Relaxed point defects in Ac2S2Te (P-3m1)

Each is one defect in a periodic cell, named by the atoms that it adds and removes. Nearby atoms may have rearranged, and its site needn't be the most stable one. Unless it was free, the lattice is the bulk crystal's, which may come from another functional.

Br in place of one S atom (Ac38BrS37Te19, charge +1), relaxed in r2SCAN+rVV10:
95
Lattice="12.2092 -4.2294 -8.0124 -2.4418 12.6882 -8.0124 14.6511 0 8.0124" pbc="T T T"
Ac 12.215 7.069 -13.887
S 9.769 5.673 -13.094
S 9.761 2.83 -10.912
S 7.307 7.027 -10.903
S 12.235 7.018 -10.904
S 17.098 7.048 -10.919
Ac 12.199 1.413 -10.143
Ac 9.767 5.639 -10.114
Ac 14.677 5.609 -10.128
Ac 7.161 9.785 -10.057
Ac 2.406 9.867 -10.129
Te 9.754 0.005 -8.028
Te 14.664 0.006 -8.03
Te 7.334 4.223 -8.002
Te 12.214 4.214 -8.001
Te 17.093 4.219 -8.002
Te 4.837 8.439 -7.988
Te 14.7 8.43 -7.991
Te 9.768 8.483 -8.043
Te 19.556 8.464 -8.003
Ac 12.213 -1.409 -6.076
Ac 17.082 -1.414 -5.882
Ac 4.892 2.82 -5.894
Ac 9.781 2.815 -5.879
Ac 14.64 2.813 -5.878
Ac 19.531 2.818 -5.89
Ac 2.423 7.038 -5.88
Ac 7.326 7.046 -5.891
Ac 12.212 7.042 -5.888
Ac 17.116 7.038 -5.876
Ac 21.978 7.072 -5.873
Ac 4.879 11.283 -5.884
Ac 9.768 11.278 -5.896
S 7.337 1.406 -5.094
S 17.081 1.404 -5.094
S 21.978 1.417 -5.106
S 4.882 5.644 -5.112
S 9.767 5.643 -5.107
S 14.658 5.642 -5.102
S 19.55 5.634 -5.092
S 2.443 9.865 -5.101
S 7.323 9.871 -5.115
S 12.213 9.866 -5.121
S 17.092 9.865 -5.101
S 9.82 -2.78 -5.037
S 14.599 -2.786 -5.036
S 12.208 1.349 -5.04
S 7.284 -1.406 -2.896
Br 12.21 -1.409 -2.862
S 17.131 -1.416 -2.901
S 21.989 -1.403 -2.916
S 4.882 2.822 -2.915
S 19.527 2.808 -2.909
S 9.751 2.857 -2.899
S 14.666 2.852 -2.899
S 2.438 7.031 -2.907
S 12.208 7.049 -2.914
S 7.319 7.061 -2.917
S 17.103 7.052 -2.901
S 9.767 11.278 -2.919
S 14.636 11.282 -2.917
Ac 19.57 -2.824 -2.117
Ac 2.444 1.41 -2.138
Ac 7.316 1.421 -2.112
Ac 17.095 1.408 -2.11
Ac 21.97 1.415 -2.125
Ac 4.891 5.64 -2.131
Ac 19.521 5.613 -2.109
Ac 9.753 5.675 -2.117
Ac 14.659 5.671 -2.116
Ac 7.327 9.872 -2.122
Ac 12.201 9.863 -2.133
Ac 14.811 -2.911 -2.045
Ac 12.208 1.597 -2.047
Te 4.867 0.008 0.008
Te 9.783 -0.007 -0.034
Te 14.631 -0.012 -0.034
Te 19.549 -0.007 0.008
Te 7.314 4.234 0.006
Te 17.087 4.228 0.005
Te 12.206 4.288 0.019
Te 9.766 8.483 0.008
Te 14.641 8.477 0.013
Te 12.21 12.674 -0.017
Ac 17.101 -1.407 2.12
Ac 21.986 -1.415 2.135
Ac 9.761 2.829 2.12
Ac 14.655 2.823 2.124
Ac 12.2 7.085 2.138
S 7.328 1.412 2.906
S 12.207 1.414 2.889
S 17.093 1.411 2.897
S 14.627 5.641 2.908
S 14.651 2.819 5.104
Ac 12.209 1.405 5.871
